Relaxed crystal structures

K4FeTe3 (P-6m2), relaxed in r2SCAN:
{"group": "P-6m2", "cell": {"a": 9.363, "c": 4.93}, "sites": [["K", "1a", 0, 0, 0], ["K", "3j", 0.4861, 0.5139, 0], ["Fe", "1d", "1/3", "2/3", 0.5], ["Te", "3k", 0.1744, 0.8256, 0.5]]}

K4FeTe3 (C2/m), relaxed in r2SCAN:
{"group": "C2/m", "cell": {"a": 9.758, "b": 14.964, "c": 9.929, "beta": 107.18}, "sites": [["Fe", "4i", 0.125, 0, 0.8631], ["Te", "4i", 0.1637, 0, 0.1507], ["Te", "8j", 0.2213, 0.1469, 0.7586], ["K", "8j", 0.1017, 0.3424, 0.8758], ["K", "8j", 0.8523, 0.1506, 0.6091]]}

K4FeTe3 (C2/m), relaxed in r2SCAN:
{"group": "C2/m", "cell": {"a": 8.765, "b": 15.615, "c": 9.256, "beta": 94.29}, "sites": [["K", "2a", 0, 0, 0], ["K", "2c", 0, 0, 0.5], ["K", "4g", 0, 0.2868, 0], ["K", "8j", 0.1426, 0.3394, 0.3732], ["Fe", "4i", 0.3594, 0, 0.1592], ["Te", "4i", 0.3337, 0, 0.8565], ["Te", "8j", 0.2363, 0.1411, 0.2608]]}

K4FeTe3 (P21/m), relaxed in r2SCAN:
{"group": "P2_1/m", "cell": {"a": 9.448, "b": 5.124, "c": 13.698, "beta": 99.01}, "sites": [["Fe", "2e", 0.8081, 0.25, 0.2391], ["Te", "2e", 0.7578, 0.25, 0.0506], ["Te", "2e", 0.0725, 0.25, 0.3246], ["Te", "2e", 0.5983, 0.25, 0.3402], ["K", "2e", 0.0143, 0.75, 0.129], ["K", "2e", 0.546, 0.75, 0.1346], ["K", "2e", 0.8565, 0.75, 0.415], ["K", "2e", 0.3466, 0.75, 0.3888]]}

K4FeTe3 (P213), relaxed in r2SCAN:
{"group": "P2_13", "cell": {"a": 10.749}, "sites": [["Fe", "4a", 0.2087, 0.2087, 0.2087], ["K", "4a", 0.0371, 0.0371, 0.0371], ["K", "4a", 0.3773, 0.3773, 0.3773], ["K", "4a", 0.588, 0.588, 0.588], ["K", "4a", 0.8066, 0.8066, 0.8066], ["Te", "12b", 0.3622, 0.0292, 0.2391]]}

K4FeTe3 (Pnma), relaxed in r2SCAN:
{"group": "Pnma", "cell": {"a": 15.226, "b": 5.131, "c": 16.653}, "sites": [["Fe", "4c", 0.2562, 0.25, 0.9486], ["Te", "4c", 0.2627, 0.25, 0.1016], ["Te", "4c", 0.4029, 0.25, 0.8693], ["Te", "4c", 0.1069, 0.25, 0.8759], ["K", "4c", 0.3965, 0.75, 0.0268], ["K", "4c", 0.1113, 0.75, 0.0396], ["K", "4c", 0.259, 0.75, 0.8024], ["K", "4c", 0.4753, 0.25, 0.2369]]}

K2FeTe2 (Ibam), relaxed in r2SCAN:
{"group": "Ibam", "cell": {"a": 7.416, "b": 14.183, "c": 6.676}, "sites": [["Fe", "4a", 0, 0, 0.25], ["Te", "8j", 0.1949, 0.1058, 0], ["K", "8j", 0.1782, 0.357, 0]]}

K4FeTe3 (C2/c), relaxed in r2SCAN:
{"group": "C2/c", "cell": {"a": 7.784, "b": 127.526, "c": 6.382, "beta": 91.17}, "sites": [["Fe", "4e", 0, 0.0001, 0.25], ["Te", "8f", 0.1931, 0.0118, 0.0025], ["K", "8f", 0.3334, 0.0156, 0.5037], ["Fe", "4e", 0.5, 0.0551, 0.25], ["Fe", "4e", 0.5, 0.0552, 0.75], ["Te", "8f", 0.6931, 0.067, 0.5022], ["Te", "8f", 0.3069, 0.0433, 0.4976], ["K", "8f", 0.8331, 0.0708, 0.0031], ["K", "8f", 0.1666, 0.0396, -0.0036], ["Fe", "4e", 0, 0.1102, 0.25], ["Fe", "4e", 0, 0.1106, 0.75], ["Te", "8f", 0.1882, 0.1225, 0.0154], ["Te", "8f", 0.8065, 0.0985, -0.0069], ["K", "8f", 0.3395, 0.1254, 0.5281], ["K", "8f", 0.6684, 0.0948, 0.4932], ["Te", "4e", 0.5, 0.15, 0.75], ["K", "8f", 0.251, 0.1496, 0.1882], ["Te", "4e", 0, 0.1718, 0.25], ["K", "8f", 0.242, 0.1721, 0.7353], ["Te", "4e", 0.5, 0.1944, 0.75], ["K", "8f", 0.2595, 0.1942, 0.2452], ["Te", "4e", 0, 0.2165, 0.25], ["K", "8f", 0.2404, 0.2166, 0.7498], ["Te", "4e", 0.5, 0.2389, 0.75], ["K", "8f", 0.2595, 0.2388, 0.249]]}

K4FeTe3 (Cmc21), relaxed in r2SCAN:
{"group": "Cmc2_1", "cell": {"a": 15.531, "b": 9.948, "c": 7.507}, "sites": [["Fe", "4a", 0, 0.1736, 0.5], ["Te", "8b", 0.1509, 0.2983, 0.434], ["Te", "4a", 0, 0.0868, 0.859], ["K", "8b", 0.1281, 0.3548, -0.0715], ["K", "8b", 0.1777, -0.0224, 0.6515]]}

K4FeTe3 (Pnma), relaxed in r2SCAN:
{"group": "Pnma", "cell": {"a": 27.075, "b": 5.124, "c": 9.444}, "sites": [["Fe", "4c", 0.1304, 0.25, 0.868], ["Te", "4c", 0.2246, 0.25, 0.8622], ["Te", "4c", 0.0873, 0.25, 0.1125], ["Te", "4c", 0.0803, 0.25, 0.6344], ["K", "4c", 0.1851, 0.75, 0.0989], ["K", "4c", 0.183, 0.75, 0.629], ["K", "4c", 0.0426, 0.75, 0.8756], ["K", "4c", 0.0554, 0.75, 0.3719]]}

K4FeTe3 (Cc), relaxed in r2SCAN:
{"group": "Cc", "cell": {"a": 10.576, "b": 13.677, "c": 11.578, "beta": 130.16}, "sites": [["Fe", "4a", 0, -0.0075, 0.417], ["Te", "4a", 0.7889, 0.1306, 0.2747], ["Te", "4a", 0.9169, 0.8088, 0.3699], ["Te", "4a", 0.307, 0.0427, 0.6195], ["K", "4a", 0.8579, 0.2977, 0.5582], ["K", "4a", 0.618, 0.7937, 0.4191], ["K", "4a", 0.5872, 0.926, 0.0363], ["K", "4a", 0.1186, 0.0935, 0.2337]]}

K4FeTe3 (Cc), relaxed in r2SCAN:
{"group": "Cc", "cell": {"a": 7.701, "b": 127.901, "c": 6.419, "beta": 90.77}, "sites": [["Fe", "4a", 0.004, 0, 0.2406], ["Te", "4a", 0.1975, 0.0118, -0.0077], ["Te", "4a", 0.8103, 0.0118, 0.4889], ["K", "4a", 0.3343, 0.0157, 0.493], ["K", "4a", 0.6718, 0.0155, 0.9882], ["Fe", "4a", 0.5027, 0.0551, 0.2397], ["Fe", "4a", 0.5027, 0.0552, 0.7414], ["Te", "4a", 0.6994, 0.0667, 0.4921], ["Te", "4a", 0.3119, 0.0672, 0.9891], ["Te", "4a", 0.3071, 0.0435, 0.4888], ["Te", "4a", 0.6943, 0.0432, -0.0079], ["K", "4a", 0.8361, 0.0705, -0.0074], ["K", "4a", 0.174, 0.0711, 0.4886], ["K", "4a", 0.1712, 0.0396, 0.9882], ["K", "4a", 0.8338, 0.0395, 0.4928], ["Fe", "4a", 0.0007, 0.1103, 0.2302], ["Fe", "4a", 0, 0.1106, 0.75], ["Te", "4a", 0.1767, 0.1237, -0.0003], ["Te", "4a", 0.7976, 0.121, 0.4799], ["Te", "4a", 0.8082, 0.0982, 0.9856], ["Te", "4a", 0.1962, 0.099, 0.4942], ["K", "4a", 0.3407, 0.1252, 0.5048], ["K", "4a", 0.6655, 0.1269, 0.9683], ["K", "4a", 0.6724, 0.0942, 0.4859], ["K", "4a", 0.3334, 0.0951, -0.006], ["Te", "4a", 0.4801, 0.1504, 0.6287], ["K", "4a", 0.3269, 0.1524, 0.1208], ["K", "4a", 0.9009, 0.147, 0.4465], ["Te", "4a", -0.0043, 0.1713, 0.1854], ["K", "4a", 0.2279, 0.1729, 0.6675], ["K", "4a", 0.7383, 0.1721, 0.7103], ["Te", "4a", 0.4935, 0.1946, 0.6928], ["K", "4a", 0.2529, 0.1942, 0.1846], ["K", "4a", 0.7369, 0.194, 0.1984], ["Te", "4a", -0.0071, 0.2165, 0.1924], ["K", "4a", 0.2328, 0.2167, 0.6911], ["K", "4a", 0.7534, 0.2167, 0.6934], ["Te", "4a", 0.4931, 0.2389, 0.6923], ["K", "4a", 0.2529, 0.2388, 0.1915], ["K", "4a", 0.7332, 0.2388, 0.1931]]}

K4FeTe3 (P21/m), relaxed in r2SCAN+rVV10:
{"group": "P2_1/m", "cell": {"a": 9.36, "b": 5.062, "c": 13.588, "beta": 98.96}, "sites": [["Fe", "2e", 0.8082, 0.25, 0.2388], ["Te", "2e", 0.757, 0.25, 0.0495], ["Te", "2e", 0.0747, 0.25, 0.3244], ["Te", "2e", 0.5969, 0.25, 0.3406], ["K", "2e", 0.0156, 0.75, 0.1293], ["K", "2e", 0.5441, 0.75, 0.136], ["K", "2e", 0.8569, 0.75, 0.4154], ["K", "2e", 0.3467, 0.75, 0.3891]]}

K4FeTe3 (P213), relaxed in r2SCAN+rVV10:
{"group": "P2_13", "cell": {"a": 10.647}, "sites": [["Fe", "4a", 0.2085, 0.2085, 0.2085], ["K", "4a", 0.0378, 0.0378, 0.0378], ["K", "4a", 0.3764, 0.3764, 0.3764], ["K", "4a", 0.5884, 0.5884, 0.5884], ["K", "4a", 0.8088, 0.8088, 0.8088], ["Te", "12b", 0.363, 0.0279, 0.239]]}

K4FeTe3 (P1), relaxed in r2SCAN:
{"group": "P1", "cell": {"a": 11.814, "b": 11.914, "c": 17.12, "alpha": 90.04, "beta": 90.05, "gamma": 90.11}, "sites": [["K", "1a", 0, 0, 0], ["K", "1a", 0.0009, 0.4753, 0.4855], ["K", "1a", 0.0034, 0.7412, 0.609], ["K", "1a", 0.0103, 0.4868, 0.7532], ["K", "1a", 0.0145, 0.9962, 0.757], ["K", "1a", 0.022, 0.9954, 0.2478], ["K", "1a", 0.0273, 0.5022, 0.2488], ["K", "1a", 0.2293, 0.7448, 0.9864], ["K", "1a", 0.2341, 0.2419, 0.7324], ["K", "1a", 0.2392, 0.7496, 0.2487], ["K", "1a", 0.2451, 0.2512, 0.0207], ["K", "1a", 0.2583, 0.2389, 0.5184], ["K", "1a", 0.2603, 0.7409, 0.7489], ["K", "1a", 0.2674, 0.2493, 0.2331], ["K", "1a", 0.2708, 0.7465, 0.4866], ["K", "1a", 0.4726, 0.9866, 0.7494], ["K", "1a", 0.4778, 0.4958, 0.7487], ["K", "1a", 0.4871, 0.4941, 0.2557], ["K", "1a", 0.4885, 0.0057, 0.2532], ["K", "1a", 0.4969, 0.749, 0.1094], ["K", "1a", 0.4991, 0.015, 0.9874], ["K", "1a", 0.5, 0.4936, 0.4978], ["K", "1a", 0.5053, 0.4774, 0.9876], ["K", "1a", 0.5123, 0.9977, 0.492], ["K", "1a", 0.7308, 0.7312, 0.755], ["K", "1a", 0.7415, 0.7282, 0.457], ["K", "1a", 0.7445, 0.2597, 0.4882], ["K", "1a", 0.7522, 0.2344, 0.9896], ["K", "1a", 0.7589, 0.757, 0.9592], ["K", "1a", 0.7697, 0.7568, 0.2534], ["K", "1a", 0.989, 0.4929, 0.9957], ["K", "1a", 0.992, 0.012, 0.4866], ["Fe", "1a", 0.633, 0.2446, 0.795], ["Fe", "1a", 0.6522, 0.2496, 0.292], ["Fe", "1a", 0.7459, 0.1081, 0.6772], ["Fe", "1a", 0.7463, 0.3541, 0.6911], ["Fe", "1a", 0.7489, 0.3758, 0.1821], ["Fe", "1a", 0.7544, 0.1335, 0.1934], ["Fe", "1a", 0.851, 0.2439, 0.7967], ["Fe", "1a", 0.8662, 0.2427, 0.2974], ["Te", "1a", 0.0068, 0.7417, 0.8534], ["Te", "1a", 0.016, 0.7456, 0.3822], ["Te", "1a", 0.0341, 0.2442, 0.8846], ["Te", "1a", 0.0592, 0.2429, 0.3738], ["Te", "1a", 0.2372, 0.9718, 0.6188], ["Te", "1a", 0.2391, 0.5115, 0.618], ["Te", "1a", 0.2602, 0.9776, 0.1176], ["Te", "1a", 0.2618, 0.5201, 0.1182], ["Te", "1a", 0.4422, 0.246, 0.8737], ["Te", "1a", 0.4684, 0.2499, 0.3839], ["Te", "1a", 0.4844, 0.745, 0.8817], ["Te", "1a", 0.4926, 0.7493, 0.3532], ["Te", "1a", 0.5649, 0.2338, 0.6464], ["Te", "1a", 0.5671, 0.252, 0.146], ["Te", "1a", 0.7386, 0.5596, 0.1032], ["Te", "1a", 0.7397, 0.0533, 0.8279], ["Te", "1a", 0.7417, 0.4331, 0.8379], ["Te", "1a", 0.7424, 0.9526, 0.1033], ["Te", "1a", 0.7569, 0.0562, 0.3393], ["Te", "1a", 0.7577, 0.9244, 0.6028], ["Te", "1a", 0.7589, 0.5369, 0.6044], ["Te", "1a", 0.7639, 0.4409, 0.3316], ["Te", "1a", 0.9267, 0.2337, 0.6489], ["Te", "1a", 0.9362, 0.2572, 0.1455]]}

K4ZnTe3 (Pmc21), no spin, relaxed in r2SCAN:
{"group": "Pmc2_1", "cell": {"a": 11.911, "b": 11.979, "c": 17.312}, "sites": [["K", "2a", 0, 0.0029, 0], ["K", "2a", 0, 0.0301, 0.3], ["K", "2a", 0, 0.2527, 0.6573], ["K", "2a", 0, 0.4813, 0.04], ["K", "2a", 0, 0.4964, 0.3032], ["K", "2b", 0.5, 0.0136, 0.0458], ["K", "2b", 0.5, 0.463, 0.7872], ["K", "2b", 0.5, 0.4819, 0.0866], ["K", "4c", 0.2449, 0.2484, 0.0538], ["K", "4c", 0.2521, 0.2506, 0.8078], ["K", "4c", 0.2519, 0.29, 0.3076], ["K", "4c", 0.2731, 0.2498, 0.5415], ["Zn", "2b", 0.5, 0.1146, 0.861], ["Zn", "2b", 0.5, 0.1547, 0.3632], ["Zn", "4c", 0.3603, 0.0109, 0.2291], ["Te", "2a", 0, 0.2558, 0.9086], ["Te", "2a", 0, 0.2714, 0.4325], ["Te", "2b", 0.5, 0.1692, 0.7074], ["Te", "2b", 0.5, 0.1897, 0.205], ["Te", "2b", 0.5, 0.2878, 0.9465], ["Te", "2b", 0.5, 0.3421, 0.4326], ["Te", "4c", 0.1844, 0.009, 0.6472], ["Te", "4c", 0.2278, 0.4824, 0.6743], ["Te", "4c", 0.3178, 0.0205, 0.3843]]}

K4ZnTe3 (P21/m), no spin, relaxed in r2SCAN:
{"group": "P2_1/m", "cell": {"a": 9.478, "b": 5.047, "c": 13.798, "beta": 98.73}, "sites": [["Zn", "2e", 0.8074, 0.25, 0.2392], ["Te", "2e", 0.7575, 0.25, 0.0524], ["Te", "2e", 0.0714, 0.25, 0.3237], ["Te", "2e", 0.5988, 0.25, 0.341], ["K", "2e", 0.0184, 0.75, 0.1272], ["K", "2e", 0.5399, 0.75, 0.1332], ["K", "2e", 0.8571, 0.75, 0.4186], ["K", "2e", 0.3458, 0.75, 0.3881]]}

K4FeTe3 (P21/m), relaxed in HSE06:
{"group": "P2_1/m", "cell": {"a": 9.517, "b": 5.128, "c": 13.816, "beta": 98.92}, "sites": [["Fe", "2e", 0.8079, 0.25, 0.2395], ["Te", "2e", 0.7578, 0.25, 0.0508], ["Te", "2e", 0.0723, 0.25, 0.3247], ["Te", "2e", 0.5986, 0.25, 0.3412], ["K", "2e", 0.0159, 0.75, 0.1275], ["K", "2e", 0.5442, 0.75, 0.1322], ["K", "2e", 0.8566, 0.75, 0.4177], ["K", "2e", 0.347, 0.75, 0.3887]]}

K4FeTe3 (P1), relaxed in HSE06:
{"group": "P1", "cell": {"a": 10.487, "b": 10.601, "c": 13.286, "alpha": 106.18, "beta": 105.21, "gamma": 108.54}, "sites": [["K", "1a", 0, 0, 0], ["K", "1a", -0.0048, 0.2594, 0.2646], ["K", "1a", 0.0037, 0.528, 0.5436], ["K", "1a", 0.1219, 0.6466, 0.2575], ["K", "1a", 0.1435, 0.1629, 0.7746], ["K", "1a", 0.2865, 0.7535, 0.0504], ["K", "1a", 0.2977, 0.2765, 0.529], ["K", "1a", 0.3756, 0.8818, 0.7766], ["K", "1a", 0.3822, 0.3643, 0.2521], ["K", "1a", 0.4331, 0.9782, 0.518], ["K", "1a", 0.5098, 0.509, 0.0322], ["K", "1a", 0.6071, 0.1248, 0.2856], ["K", "1a", 0.6428, 0.6315, 0.7948], ["K", "1a", 0.7435, 0.2196, 0.9765], ["K", "1a", 0.8539, 0.3591, 0.7523], ["K", "1a", 0.8804, 0.8677, 0.2578], ["Fe", "1a", 0.5773, 0.6979, 0.5223], ["Fe", "1a", 0.7436, 0.6334, 0.4008], ["Fe", "1a", 0.8122, 0.9504, 0.517], ["Fe", "1a", 0.8701, 0.7579, 0.6406], ["Te", "1a", 0.0205, 0.8489, 0.523], ["Te", "1a", 0.0393, 0.7382, 0.816], ["Te", "1a", 0.125, 0.3738, 0.0281], ["Te", "1a", 0.2332, 0.015, 0.2612], ["Te", "1a", 0.3042, 0.5986, 0.4979], ["Te", "1a", 0.4983, 0.2628, 0.7772], ["Te", "1a", 0.5692, 0.7583, 0.3334], ["Te", "1a", 0.6448, 0.8954, 0.0315], ["Te", "1a", 0.6551, 0.4797, 0.5231], ["Te", "1a", 0.7489, 0.9474, 0.7022], ["Te", "1a", 0.7591, 0.4467, 0.2292], ["Te", "1a", 0.9312, 0.1945, 0.5052]]}
